Relaxed structures: Pm-3m ZrRh3(111) on I41/amd BaCu2O2(100)

2 cells of ZrRh3(111) on 1 of BaCu2O2(100), with [10-1] along [010]; the film is strained by +4.4% and +2.6% in the plane and −2.0% along its normal. The learned potential PET-MAD placed the film on the substrate, for up to three pairs of terminations. DFT then relaxed up to 6 Å on each side of the interface, with the rest of the substrate held and the rest of the film rigid, and the same atoms of each slab alone.

The interface (14 Ba, 28 Cu, 28 O, 36 Rh and 12 Zr atoms), relaxed in r2SCAN+rVV10:
118
Lattice="5.6927 0 0 0 10.027 0 0 0 44.8" pbc="T T F"
Cu 0.001 0.517 6.903
Ba 2.846 2.363 7.271
O 5.691 2.365 7.284
Ba 0.003 5.028 7.286
Cu 1.424 8.655 7.301
Cu 4.264 8.655 7.304
O 2.842 4.833 7.445
O 5.691 7.541 7.444
O 2.844 9.768 7.482
Cu 2.846 6.012 8.804
Cu 5.692 1.603 9.022
O 2.845 2.545 10.125
Cu 1.413 3.698 10.122
Cu 4.274 3.699 10.121
O 5.691 4.87 10.135
O 2.847 7.3 10.128
O 5.69 0.151 10.203
Ba 0 7.489 10.171
Ba 2.847 9.96 10.183
Cu 0 1.253 11.626
Cu 2.846 6.267 11.626
O 0 2.403 13.049
Ba 2.846 2.507 13.049
Ba 0 5.013 13.049
O 2.846 5.117 13.049
O 0 7.624 13.049
Cu 1.423 8.774 13.049
Cu 4.269 8.774 13.049
O 2.846 9.923 13.049
Cu 0 1.253 14.472
Cu 2.846 6.267 14.472
Ba 2.846 0 15.895
O 0 0.104 15.895
O 2.846 2.61 15.895
Cu 1.423 3.76 15.895
Cu 4.269 3.76 15.895
O 0 4.91 15.895
O 2.846 7.417 15.895
Ba 0 7.52 15.895
Cu 0 1.253 17.318
Cu 2.846 6.267 17.318
O 0 2.403 18.741
Ba 2.846 2.507 18.741
Ba 0 5.013 18.741
O 2.846 5.117 18.741
O 0 7.624 18.741
Cu 1.423 8.774 18.741
Cu 4.269 8.774 18.741
O 2.846 9.923 18.741
Cu 0 1.277 20.169
Cu 2.846 6.108 20.287
O 0 4.821 21.545
Ba 2.846 9.906 21.515
O 0 0.163 21.602
O 2.847 2.54 21.591
Cu 1.405 3.656 21.599
Cu 4.288 3.656 21.599
Ba 0 7.484 21.629
O 2.847 7.19 21.758
Cu 0 1.438 22.93
Cu 2.848 6.47 23.462
O 2.845 9.686 24.044
Ba 2.847 2.221 24.415
Ba 0.002 4.982 24.395
O 5.692 7.472 24.351
Cu 1.496 8.544 24.544
Cu 4.196 8.546 24.543
O 0.001 2.275 24.621
Cu 0.001 0.307 25.069
O 2.849 5.664 25.132
Zr 2.848 7 26.8
Zr 0.001 2.214 26.879
Rh 0.002 7.208 26.852
Rh 1.456 4.586 27.007
Rh 4.239 4.586 27.007
Rh 1.479 9.65 26.978
Rh 4.216 9.65 26.978
Rh 2.848 2.115 27.081
Rh 1.381 1.287 29.138
Rh 4.315 1.287 29.138
Rh 0.001 3.789 29.1
Rh 1.421 6.365 29.07
Rh 4.275 6.365 29.07
Rh 2.848 8.749 29.134
Zr 0.002 8.821 29.066
Zr 2.848 3.83 29.199
Rh 0.002 0.419 31.339
Zr 2.848 0.42 31.339
Rh 1.421 2.936 31.336
Rh 4.275 2.936 31.336
Zr 0.001 5.436 31.334
Rh 2.848 5.471 31.332
Rh 1.413 7.953 31.325
Rh 4.283 7.953 31.325
Zr 0.002 2.093 33.543
Rh 2.848 2.093 33.543
Rh 1.425 4.6 33.543
Rh 4.271 4.6 33.543
Rh 0.002 7.106 33.543
Zr 2.848 7.106 33.543
Rh 1.425 9.613 33.543
Rh 4.271 9.613 33.543
Rh 1.433 1.237 35.765
Rh 4.264 1.238 35.765
Rh 0.001 3.766 35.765
Zr 2.843 3.75 35.765
Rh 1.417 6.252 35.765
Rh 4.279 6.251 35.765
Rh 2.847 8.78 35.765
Zr 5.69 8.764 35.765
Rh 0.005 0.379 37.912
Zr 2.852 0.398 37.862
Rh 1.436 2.905 37.906
Rh 4.261 2.908 37.906
Zr 0.006 5.411 37.862
Rh 2.851 5.392 37.912
Rh 1.415 7.921 37.906
Rh 4.283 7.919 37.906

The strained slab of Pm-3m ZrRh3(111) alone (36 Rh and 12 Zr atoms), relaxed in r2SCAN+rVV10:
48
Lattice="5.6927 0 0 0 10.027 0 0 0 24" pbc="T T F"
Rh 2.848 2.146 6.525
Rh 1.43 4.624 6.531
Rh 4.266 4.624 6.531
Rh 0.002 7.159 6.525
Rh 1.419 9.638 6.531
Rh 4.277 9.637 6.531
Zr 0.002 2.121 6.58
Zr 2.849 7.135 6.58
Rh 1.408 1.289 8.667
Rh 4.288 1.289 8.666
Rh 0.001 3.761 8.667
Zr 2.847 3.788 8.667
Rh 1.442 6.303 8.666
Rh 4.254 6.303 8.667
Zr 0.001 8.801 8.667
Rh 2.848 8.775 8.667
Rh 0.002 0.434 10.886
Zr 2.847 0.424 10.921
Rh 1.423 2.929 10.885
Rh 4.273 2.929 10.885
Zr 0.001 5.438 10.921
Rh 2.848 5.448 10.886
Rh 1.427 7.943 10.885
Rh 4.269 7.943 10.885
Zr 0.001 2.09 13.101
Rh 2.848 2.09 13.101
Rh 1.425 4.596 13.101
Rh 4.271 4.596 13.101
Rh 0.001 7.103 13.101
Zr 2.848 7.103 13.101
Rh 1.425 9.61 13.101
Rh 4.271 9.61 13.101
Rh 1.432 1.234 15.323
Rh 4.263 1.235 15.323
Zr 2.843 3.747 15.323
Rh 0.001 3.763 15.323
Rh 1.417 6.248 15.323
Rh 4.279 6.247 15.323
Rh 2.847 8.776 15.323
Zr 5.689 8.761 15.323
Zr 2.852 0.395 17.42
Zr 0.005 5.408 17.42
Rh 0.005 0.375 17.47
Rh 1.436 2.902 17.464
Rh 4.261 2.904 17.464
Rh 2.851 5.389 17.47
Rh 1.414 7.918 17.464
Rh 4.282 7.915 17.464
